Relaxed point defects in SrPd3S4 (Pm-3n)

Each is one defect in a periodic cell, named by the atoms that it adds and removes. Nearby atoms may have rearranged, and its site needn't be the most stable one. Unless it was free, the lattice is the bulk crystal's, which may come from another functional.

One S vacancy (Pd18S23Sr6), relaxed in r2SCAN:
47
Lattice="6.7443 0 -6.7443 0 -6.7443 6.7443 -13.4887 -13.4887 6.7443" pbc="T T T"
S 5.051 -1.686 -5.068
Sr 3.371 -3.373 -3.373
S -1.684 -8.428 -1.684
Pd 3.37 -6.742 -1.686
S 5.058 -5.068 -1.694
S 1.674 -5.046 -1.686
S 1.676 -1.694 -1.686
Pd -1.75 -10.121 0.016
Sr 0.001 -6.743 0.001
Pd -1.686 -3.374 0.002
Pd 1.651 -3.358 0.01
S -1.755 -11.81 1.704
S -5.04 -8.499 1.679
S -1.686 -8.423 1.696
S 1.698 -8.43 1.674
Pd -3.382 -6.759 1.721
Pd 3.387 -6.735 1.651
S -1.686 -5.07 1.698
S 1.692 -5.052 1.692
Pd -6.74 -15.111 3.356
Pd -0.014 -11.768 3.362
Sr -3.343 -10.088 3.401
Pd -6.728 -8.494 3.368
Pd 0.002 -8.43 3.37
Pd 0.01 -5.093 3.387
Pd -6.853 -11.803 3.481
S -5.058 -15.108 4.992
Pd -3.377 -13.473 4.995
S -5.065 -11.784 4.989
S -8.432 -15.177 5.056
Pd -10.133 -13.484 5.122
S -8.497 -11.803 5.125
S -1.679 -11.793 5.058
S -5.048 -8.43 5.066
S -1.686 -8.43 5.058
Pd -5.058 -16.752 6.635
Pd -8.367 -16.877 6.749
Pd -5.023 -10.126 6.73
Sr -0.029 -6.773 6.715
Sr -6.735 -13.48 6.753
S -8.361 -18.565 8.437
S -8.364 -15.241 8.43
S -11.796 -15.106 8.412
Pd -10.007 -13.598 8.43
S -5.064 -11.809 8.424
Sr -10.126 -16.87 10.107
S -11.821 -18.54 11.872
